Relaxed structures: Ia-3 Lu2O3(110) on Pnma GdAlO3(100)

1 cell of Lu2O3(110) on 2 of GdAlO3(100), with [1-11] along [01-1]; the film is strained by +2.2% and +1.8% in the plane and −1.6% along its normal. The learned potential PET-MAD placed the film on the substrate, for up to three pairs of terminations. DFT then relaxed up to 6 Å on each side of the interface, with the rest of the substrate held and the rest of the film rigid, and the same atoms of each slab alone.

The interface (28 Al, 28 Gd, 40 Lu and 144 O atoms), relaxed in r2SCAN+rVV10:
240
Lattice="5.2143 7.4027 0 -5.2143 7.4027 0 0 0 50.4" pbc="T T F"
O -1.655 3.584 7.208
O -1.654 7.522 7.21
O 3.56 7.522 7.21
O -1.655 10.987 7.208
O 0.436 1.851 7.941
Gd -2.443 5.554 7.89
Gd 2.772 5.554 7.89
O 0.436 9.254 7.941
Al -0.125 3.608 8.207
O -0.232 5.552 8.164
Al -0.124 7.496 8.208
Al 5.09 7.496 8.208
Al -0.125 11.011 8.207
O -0.232 12.955 8.164
Gd -2.57 9.257 8.267
Gd 2.645 9.257 8.267
O 1.509 3.995 9.151
O -3.705 7.107 9.152
O 1.51 7.107 9.152
O 1.509 11.398 9.151
O -1.053 3.387 9.752
O -1.051 7.714 9.754
O 4.163 7.714 9.754
O -1.053 10.79 9.752
Gd 0.113 5.552 10.488
Gd 0.113 12.955 10.488
O -3.042 9.254 10.648
O 2.172 9.254 10.648
Al -2.61 7.417 10.743
Al 2.604 7.417 10.743
Al -2.61 11.089 10.744
Al 2.604 11.089 10.744
O -2.187 5.552 10.825
O 3.027 5.552 10.825
Gd -0.043 1.851 11.049
Gd -0.043 9.254 11.049
O 1.098 4.015 11.862
O -4.116 7.088 11.862
O 1.098 7.088 11.862
O 1.098 11.418 11.862
O -1.536 3.385 12.313
O -1.537 7.718 12.315
O 3.677 7.718 12.315
O -1.536 10.788 12.313
Gd -2.657 5.552 13.18
Gd 2.558 5.552 13.18
O 0.397 1.851 13.313
O 0.397 9.253 13.313
Al 0 0 13.395
Al 0 3.701 13.395
Al 0 7.403 13.395
Al 0 11.104 13.395
O -0.397 5.552 13.477
O -0.397 12.955 13.477
Gd -2.557 9.253 13.61
Gd 2.657 9.253 13.61
O 1.489 4.001 14.525
O -3.725 7.103 14.525
O 1.489 7.103 14.525
O 1.489 11.404 14.525
O -1.118 3.401 14.904
O -1.118 7.703 14.904
O 4.096 7.703 14.904
O -1.118 10.804 14.904
Gd 0.05 5.552 15.819
Gd 0.05 12.955 15.819
Al -2.607 3.701 16.034
Al 2.607 3.701 16.034
Al -2.607 7.403 16.034
Al 2.607 7.403 16.034
O -3.004 9.253 15.952
O 2.21 9.253 15.952
O -2.21 5.552 16.116
O 3.004 5.552 16.116
Gd -0.05 1.851 16.249
Gd -0.05 9.253 16.249
O 1.118 4.001 17.164
O -4.096 7.103 17.164
O 1.118 7.103 17.164
O 1.118 11.404 17.164
O -1.489 3.401 17.543
O -1.489 7.703 17.543
O 3.725 7.703 17.543
O -1.489 10.804 17.543
Gd -2.657 5.552 18.458
Gd 2.558 5.552 18.458
O 0.397 1.851 18.591
O 0.397 9.253 18.591
Al 0 0 18.673
Al 0 3.701 18.673
Al 0 7.403 18.673
Al 0 11.104 18.673
O -0.397 5.552 18.755
O -0.397 12.955 18.755
Gd -2.557 9.253 18.888
Gd 2.657 9.253 18.888
O 1.505 3.999 19.783
O -3.707 7.114 19.779
O 1.512 7.107 19.772
O 1.511 11.392 19.772
O -1.108 3.398 20.207
O -1.108 7.703 20.211
O 4.109 7.679 20.231
O -1.105 10.833 20.241
Gd 0.079 5.547 21.036
Gd -0.01 12.96 21.038
O 2.24 9.246 21.246
O -2.982 9.263 21.231
Al -2.604 7.421 21.319
Al 2.608 11.096 21.303
Al 2.598 3.72 21.39
O 2.968 5.547 21.436
O -2.196 5.556 21.392
Al 2.594 7.374 21.366
Gd -0.057 1.849 21.562
Gd -0.064 9.256 21.562
O 1.033 3.934 22.349
O -4.131 7.113 22.343
O 1.015 7.175 22.309
O 1.077 11.398 22.327
O -1.542 3.416 22.943
O 3.68 7.629 22.996
O -1.577 7.713 22.982
O -1.572 10.853 23.061
Gd -2.669 5.551 23.68
Al 0.049 3.803 23.819
Al -5.1 7.316 23.833
Al 0.049 7.341 23.795
Al 0.117 11.162 23.824
O 0.223 1.809 23.946
O 0.26 9.29 23.898
O -0.463 5.566 24.023
O -0.31 12.944 24.055
Gd 2.666 5.546 24.185
Gd 2.59 9.218 24.344
Gd -2.737 9.28 24.509
O 1.449 7.297 24.901
O 1.613 11.249 24.917
O 1.39 3.841 25.005
O -3.645 7.21 24.965
O 2.895 5.631 26.534
O 2.947 9.178 26.56
O -2.845 9.3 26.765
Lu 1.448 7.339 27.03
Lu 1.382 10.804 26.981
Lu -3.701 7.255 27.117
Lu 1.538 4.01 27.167
O 0.187 5.694 27.332
O 0.177 9.128 27.288
O 0.612 12.737 27.289
Lu -1.104 13.155 28.434
O -2.588 3.71 28.625
O -2.193 7.104 28.559
Lu -1.466 9.206 28.633
O 0.152 0.302 28.652
Lu 3.8 9.232 28.679
O 0.169 3.322 28.804
O -2.22 11.298 28.816
O 2.596 7.332 28.862
Lu -1.038 5.238 28.966
O 0.145 9.33 30.165
Lu -3.682 7.088 30.303
O 0.066 12.751 30.274
O 0.539 5.669 30.439
Lu 1.525 3.647 30.497
Lu 1.519 11.069 30.534
O -2.686 9.053 30.568
Lu 1.506 7.638 30.724
O 2.959 9.378 30.731
O -2.343 5.43 30.83
Lu -1.09 9.473 32.048
O 0.02 3.424 32.109
O -4.74 7.439 32.115
O -2.334 11.391 32.215
Lu -0.725 5.519 32.279
O 2.872 7.031 32.339
Lu -0.758 12.92 32.278
O 0.028 7.619 32.446
O 0.464 10.987 32.44
Lu -1.078 1.557 32.5
O -2.34 5.603 33.743
Lu 1.506 3.405 33.833
O -2.255 9.036 33.826
O 2.534 9.375 33.963
Lu -3.692 7.363 34.059
Lu 1.522 7.363 34.057
O 0.507 5.35 34.152
Lu 1.54 11.321 34.283
O 0.085 13.093 34.292
O 0.169 1.715 34.373
Lu -1.091 5.767 35.616
O 2.574 3.744 35.676
O 3.016 7.109 35.67
O 0.172 7.693 35.777
Lu -1.41 9.208 35.839
Lu 3.77 9.208 35.837
O 0.161 10.737 35.901
O -2.19 3.899 36.007
O -2.645 7.284 36.002
Lu -1.08 12.658 36.066
O 0.159 1.913 37.305
O 0.086 5.35 37.389
Lu 1.545 7.102 37.392
O 0.524 13.075 37.529
Lu 1.523 3.664 37.621
Lu 1.521 11.066 37.62
O 2.516 9.055 37.712
Lu -3.716 7.628 37.847
O 2.885 5.411 37.937
O -2.257 9.378 37.851
Lu -1.069 2.071 39.194
O 0.459 7.466 39.246
O -0.002 10.809 39.232
O -2.344 4.007 39.353
Lu -0.756 5.514 39.397
Lu -0.73 12.936 39.417
O -2.342 7.031 39.471
O 0.035 0.207 39.574
O 0.509 3.585 39.612
Lu -1.107 8.941 39.614
O 2.847 5.671 40.903
O 2.901 9.051 40.913
Lu 1.461 10.836 40.991
O -2.71 9.347 41.149
Lu -3.716 7.294 41.343
Lu 1.473 7.386 41.278
O 0.472 12.745 41.291
O 0.028 5.682 41.435
Lu 1.515 3.906 41.578
O 0.117 9.145 41.587
O -0.006 0.285 42.74
Lu 3.988 5.864 42.707
O 2.54 11.154 42.801
O -2.104 7.154 42.941
Lu -1.513 9.227 42.853
Lu 3.749 9.203 42.865
O 0.044 3.416 43.028
Lu -1.212 5.169 43.042
O -1.976 11.27 43.103
O 2.503 7.382 43.159

The strained slab of Ia-3 Lu2O3(110) alone (40 Lu and 60 O atoms), relaxed in r2SCAN+rVV10:
100
Lattice="5.2143 7.4027 0 -5.2143 7.4027 0 0 0 30.24" pbc="T T F"
O 2.829 5.66 6.922
O 2.911 9.125 6.992
O -3.033 9.372 7.187
Lu 1.501 10.704 7.156
O 0.721 12.758 7.232
Lu 1.593 7.343 7.316
Lu -3.671 7.375 7.344
Lu 1.589 4.023 7.488
O 0.169 5.726 7.515
O 0.201 9.17 7.535
Lu -1.022 13.137 8.573
O -2.222 7.127 8.775
O 0.18 0.257 8.856
Lu -1.476 9.236 8.857
Lu 3.821 9.233 8.943
O 2.576 11.122 8.853
O 0.154 3.372 9.073
O 2.625 7.298 9.143
O -2.207 11.332 9.092
Lu -1.039 5.261 9.175
O 0.14 9.329 10.417
Lu -3.672 7.087 10.543
O 0.087 12.75 10.488
O 0.522 5.687 10.671
Lu 1.523 3.668 10.753
O -2.693 9.065 10.806
Lu 1.511 11.067 10.769
Lu 1.501 7.643 10.969
O 2.954 9.386 10.98
O -2.336 5.44 11.056
O 0.017 3.429 12.349
Lu -1.093 9.479 12.288
O -4.742 7.445 12.355
Lu -0.728 5.524 12.518
O -2.336 11.396 12.454
Lu -0.76 12.925 12.518
O 2.869 7.036 12.578
Lu -1.081 1.562 12.74
O 0.025 7.625 12.685
O 0.462 10.992 12.68
O -2.342 5.608 13.983
Lu 1.503 3.411 14.072
O -2.258 9.041 14.066
O 2.532 9.38 14.203
Lu -3.694 7.369 14.298
Lu 1.52 7.368 14.297
O 0.504 5.356 14.392
Lu 1.538 11.326 14.522
O 0.083 13.099 14.532
O 0.166 1.72 14.613
O 2.572 3.749 15.916
Lu -1.093 5.772 15.856
O 3.014 7.114 15.91
O 0.169 7.698 16.016
Lu -1.413 9.213 16.078
Lu 3.767 9.213 16.077
O 0.159 10.742 16.141
O -2.193 3.904 16.247
O -2.647 7.289 16.242
Lu -1.082 12.663 16.305
O 0.156 1.918 17.544
O 0.083 5.355 17.628
Lu 1.542 7.107 17.632
O 0.522 13.081 17.769
Lu 1.52 3.669 17.86
Lu 1.519 11.072 17.859
O 2.513 9.06 17.951
Lu -3.719 7.633 18.086
O -2.259 9.383 18.091
O 2.882 5.416 18.176
Lu -1.072 2.076 19.434
O 0.456 7.471 19.485
O -0.004 10.814 19.472
O -2.347 4.012 19.592
Lu -0.759 5.519 19.637
O -2.344 7.036 19.711
Lu -0.732 12.942 19.656
O 0.032 0.212 19.814
O 0.507 3.59 19.852
Lu -1.11 8.947 19.854
O 2.845 5.676 21.143
O 2.899 9.056 21.153
Lu 1.458 10.841 21.231
O -2.713 9.352 21.389
Lu 1.471 7.391 21.517
O 0.47 12.75 21.53
Lu -3.718 7.299 21.582
O 0.026 5.687 21.674
Lu 1.512 3.911 21.818
O 0.115 9.15 21.826
Lu 3.985 5.869 22.947
O -0.009 0.291 22.98
O 2.538 11.159 23.04
Lu -1.516 9.232 23.092
Lu 3.746 9.208 23.104
O -2.107 7.16 23.18
O 0.042 3.421 23.268
Lu -1.215 5.174 23.282
O -1.979 11.275 23.343
O 2.5 7.387 23.399

The interface (28 Al, 28 Gd, 40 Lu and 144 O atoms), relaxed in r2SCAN+rVV10:
240
Lattice="5.2143 7.4027 0 -5.2143 7.4027 0 0 0 50.4" pbc="T T F"
O -1.655 3.584 7.164
O -1.654 7.522 7.167
O 3.56 7.522 7.167
O -1.655 10.987 7.164
Gd -2.443 5.554 7.847
Gd 2.772 5.554 7.847
O 0.436 1.851 7.898
O 0.436 9.254 7.898
O -0.232 5.552 8.121
O -0.232 12.955 8.121
Al -0.125 3.608 8.164
Al -0.124 7.496 8.165
Al 5.09 7.496 8.165
Gd -2.57 9.257 8.224
Gd 2.645 9.257 8.224
Al -0.125 11.011 8.164
O 1.509 3.995 9.108
O -3.705 7.107 9.109
O 1.51 7.107 9.109
O 1.509 11.398 9.108
O -1.053 3.387 9.708
O -1.051 7.714 9.711
O 4.163 7.714 9.711
O -1.053 10.79 9.708
Gd 0.113 5.552 10.445
Gd 0.113 12.955 10.445
O -3.042 9.254 10.605
O 2.172 9.254 10.605
Al -2.61 7.417 10.7
Al 2.604 7.417 10.7
Al -2.61 11.089 10.701
Al 2.604 11.089 10.701
O -2.187 5.552 10.782
O 3.027 5.552 10.782
Gd -0.043 1.851 11.006
Gd -0.043 9.254 11.006
O 1.098 4.015 11.819
O -4.116 7.088 11.819
O 1.098 7.088 11.819
O 1.098 11.418 11.819
O -1.536 3.385 12.27
O -1.537 7.718 12.272
O 3.677 7.718 12.272
O -1.536 10.788 12.27
Gd -2.657 5.552 13.136
Gd 2.558 5.552 13.136
O 0.397 1.851 13.27
O 0.397 9.253 13.27
Al 0 0 13.352
Al 0 3.701 13.352
O -0.397 5.552 13.433
Al 0 7.403 13.352
Al 0 11.104 13.352
O -0.397 12.955 13.433
Gd -2.557 9.253 13.567
Gd 2.657 9.253 13.567
O 1.489 4.001 14.482
O -3.725 7.103 14.482
O 1.489 7.103 14.482
O 1.489 11.404 14.482
O -1.118 3.401 14.861
O -1.118 7.703 14.861
O 4.096 7.703 14.861
O -1.118 10.804 14.861
Gd 0.05 5.552 15.775
Gd 0.05 12.955 15.775
O -3.004 9.253 15.909
O 2.21 9.253 15.909
Al -2.607 3.701 15.991
Al 2.607 3.701 15.991
Al -2.607 7.403 15.991
Al 2.607 7.403 15.991
O -2.21 5.552 16.073
O 3.004 5.552 16.073
Gd -0.05 1.851 16.206
Gd -0.05 9.253 16.206
O 1.118 4.001 17.121
O -4.096 7.103 17.121
O 1.118 7.103 17.121
O 1.118 11.404 17.121
O -1.489 3.401 17.5
O -1.489 7.703 17.5
O 3.725 7.703 17.5
O -1.489 10.804 17.5
Gd -2.657 5.552 18.415
Gd 2.558 5.552 18.415
O 0.397 1.851 18.548
O 0.397 9.253 18.548
Al 0 0 18.63
Al 0 3.701 18.63
Al 0 7.403 18.63
Al 0 11.104 18.63
O -0.397 5.552 18.712
O -0.397 12.955 18.712
Gd -2.557 9.253 18.845
Gd 2.657 9.253 18.845
O 1.512 3.995 19.729
O -3.705 7.113 19.732
O 1.507 7.105 19.737
O 1.507 11.395 19.738
O -1.111 3.409 20.167
O -1.109 7.696 20.169
O 4.108 7.679 20.192
O -1.107 10.83 20.181
Gd 0.06 5.554 20.995
Gd 0.007 12.948 20.998
O 2.23 9.244 21.191
O -2.963 9.259 21.202
Al 2.597 3.733 21.319
Al -2.612 7.401 21.273
Al 2.596 7.386 21.326
Al 2.612 11.09 21.292
O -2.208 5.546 21.376
O 2.98 5.563 21.402
Gd -0.048 1.862 21.503
Gd -0.064 9.257 21.512
O 1.022 3.948 22.258
O -4.142 7.113 22.288
O 1.03 7.171 22.296
O 1.078 11.379 22.303
O -1.57 3.394 22.941
O -1.565 7.665 22.919
O -1.534 10.872 22.937
O 3.647 7.661 23.005
Gd -2.676 5.548 23.709
O 0.291 1.845 23.809
Al 0.081 3.754 23.764
Al 0.035 7.281 23.763
Al -5.111 7.372 23.772
Al 0.101 11.18 23.787
O 0.185 9.275 23.892
O -0.458 5.519 23.979
O -0.303 12.967 24.004
Gd 2.683 5.577 24.076
Gd -2.597 9.278 24.314
Gd 2.455 9.204 24.386
O 1.548 3.814 24.828
O 1.38 7.238 24.926
O -3.692 7.291 24.899
O 1.539 11.264 24.911
O 3.015 5.58 26.54
O 2.498 9.138 26.615
O -2.154 9.253 26.607
Lu -3.628 7.686 26.949
Lu 1.646 3.733 26.967
Lu 1.812 11.202 27.035
O 0.329 2.076 27.065
Lu 1.422 7.053 27.074
O 0.303 5.257 27.218
O -2.71 5.781 27.161
O 0.152 11.192 28.259
O -5.03 7.169 28.449
Lu 3.999 8.986 28.364
O -0.237 7.591 28.523
Lu -1.172 5.569 28.632
Lu -1.226 12.935 28.55
O -2.203 3.524 28.791
Lu -1.156 9.516 28.798
O 2.634 3.83 28.894
O 2.619 7.256 28.878
Lu 1.383 11.365 30.225
O -0.185 1.886 30.256
O 0.296 5.304 30.29
O -2.599 5.855 30.396
Lu -4.181 7.367 30.439
Lu 1.021 7.379 30.399
O -2.575 8.888 30.4
O 0.237 9.497 30.539
Lu 1.376 3.412 30.623
O -0.196 12.838 30.559
O 2.628 7.46 31.866
O 2.544 10.894 31.949
Lu -1.217 5.263 31.956
O -2.246 11.232 32.086
Lu -1.234 1.818 32.181
Lu -1.234 9.221 32.18
O -0.218 7.208 32.275
Lu 3.963 5.776 32.405
O -5.011 7.548 32.415
O 0.12 3.573 32.496
Lu 1.38 7.625 33.739
O -2.286 5.601 33.799
O -2.728 8.966 33.793
O 0.117 9.55 33.899
Lu 1.733 3.663 33.96
Lu 1.699 11.066 33.961
O 0.127 12.595 34.024
O 2.479 5.757 34.13
O 2.933 9.141 34.125
Lu -3.846 7.113 34.189
O 0.13 3.77 35.428
O 0.203 7.207 35.511
Lu -1.256 8.96 35.515
Lu -1.234 5.521 35.743
O 4.979 7.53 35.652
Lu -1.233 12.924 35.743
O -2.227 10.913 35.835
Lu -1.21 2.083 35.969
O -2.669 3.833 35.974
O -2.596 7.269 36.059
Lu 1.379 3.928 37.296
O -0.186 9.297 37.362
O 0.269 12.684 37.356
O 2.622 5.846 37.462
Lu -4.2 7.377 37.526
Lu 1.046 7.375 37.525
O 2.631 8.888 37.586
O 0.261 2.074 37.693
O -0.176 5.442 37.687
Lu 1.367 10.818 37.747
O -2.591 7.448 38.987
O -2.684 10.909 39.085
Lu -1.224 12.66 39.103
O -2.24 3.835 39.237
Lu -1.245 1.825 39.317
Lu -1.229 9.227 39.303
O 4.975 7.206 39.396
Lu -1.255 5.796 39.517
O 0.219 7.546 39.58
O 0.145 10.973 39.656
O 2.878 5.612 40.939
Lu -3.897 7.627 40.913
O 0.12 2.132 41.007
O 2.484 8.965 40.991
Lu 1.667 3.668 41.151
O 0.092 5.236 41.237
O -2.292 9.156 41.229
Lu 1.751 11.056 41.247
O -2.719 5.768 41.299
Lu 1.298 7.174 41.544
Lu 3.913 8.882 42.627
O 0.081 11.124 42.578
O 0.135 14.578 42.604
Lu -1.277 5.527 42.764
Lu 3.905 5.549 42.793
O -1.91 3.524 42.948
O -0.447 7.535 42.916
Lu -1.23 9.584 42.95
O 2.553 3.764 43.116
O 2.668 7.252 43.198

The strained slab of Ia-3 Lu2O3(110) alone (40 Lu and 60 O atoms), relaxed in r2SCAN+rVV10:
100
Lattice="5.2143 7.4027 0 -5.2143 7.4027 0 0 0 30.24" pbc="T T F"
O 2.959 5.492 6.917
Lu -3.738 7.729 7.035
O 2.24 9.015 6.991
O 0.226 2.069 7.058
Lu 1.731 3.697 7.212
O -2.846 5.745 7.168
Lu 1.795 11.065 7.216
O 0.278 5.19 7.337
O -2.297 9.148 7.27
Lu 1.486 7.019 7.37
Lu 3.966 8.976 8.493
O 0.159 11.154 8.458
O -4.993 7.211 8.612
Lu -1.221 5.587 8.726
O -0.202 7.537 8.754
Lu -1.202 12.904 8.78
O -2.236 3.542 8.898
O 2.598 3.837 9.133
O 2.642 7.208 9.131
Lu -1.182 9.46 9.053
O -0.223 1.895 10.418
Lu 1.381 11.355 10.416
O 0.234 5.279 10.45
O -2.606 5.846 10.55
Lu -4.179 7.378 10.629
Lu 1.002 7.352 10.618
O -2.596 8.886 10.667
Lu 1.342 3.414 10.835
O 0.263 9.478 10.781
O -0.176 12.833 10.77
O 2.619 7.463 12.066
O 2.534 10.896 12.149
Lu -1.226 5.266 12.156
O -2.255 11.235 12.286
Lu -1.244 1.821 12.381
Lu -1.243 9.223 12.38
O -0.227 7.211 12.475
Lu 3.954 5.779 12.605
O -5.02 7.551 12.615
O 0.11 3.575 12.696
Lu 1.37 7.628 13.939
O -2.295 5.604 13.999
O -2.737 8.969 13.993
O 0.108 9.553 14.099
Lu 1.724 3.666 14.16
Lu 1.689 11.069 14.162
O 0.118 12.598 14.224
O 2.469 5.759 14.33
O 2.924 9.144 14.325
Lu -3.855 7.116 14.389
O 0.121 3.773 15.628
O 0.193 7.21 15.712
Lu -1.265 8.963 15.715
Lu -1.244 5.524 15.944
O 4.97 7.533 15.852
Lu -1.242 12.927 15.943
O -2.236 10.915 16.035
Lu -1.219 2.086 16.169
O -2.678 3.836 16.174
O -2.606 7.272 16.26
Lu 1.37 3.931 17.496
O -0.195 9.3 17.563
O 0.259 12.687 17.557
O 2.613 5.849 17.662
Lu -4.21 7.38 17.726
Lu 1.037 7.378 17.725
O 2.622 8.891 17.786
O 0.252 2.077 17.893
O -0.185 5.444 17.887
Lu 1.357 10.82 17.947
O -2.6 7.45 19.188
O -2.693 10.911 19.285
Lu -1.233 12.662 19.303
O -2.249 3.838 19.437
Lu -1.254 1.827 19.517
Lu -1.239 9.23 19.503
O 4.966 7.208 19.596
Lu -1.265 5.798 19.717
O 0.21 7.549 19.78
O 0.136 10.976 19.856
O 2.869 5.615 21.139
Lu -3.906 7.63 21.114
O 0.111 2.135 21.207
O 2.475 8.968 21.192
Lu 1.658 3.671 21.352
O 0.083 5.239 21.437
O -2.301 9.159 21.429
Lu 1.741 11.059 21.447
O -2.728 5.771 21.499
Lu 1.289 7.177 21.744
Lu 3.903 8.884 22.827
O 0.072 11.127 22.778
O 0.126 14.581 22.804
Lu -1.287 5.53 22.964
Lu 3.895 5.551 22.993
O -1.919 3.527 23.148
O -0.457 7.538 23.116
Lu -1.24 9.587 23.15
O 2.544 3.767 23.317
O 2.659 7.255 23.398
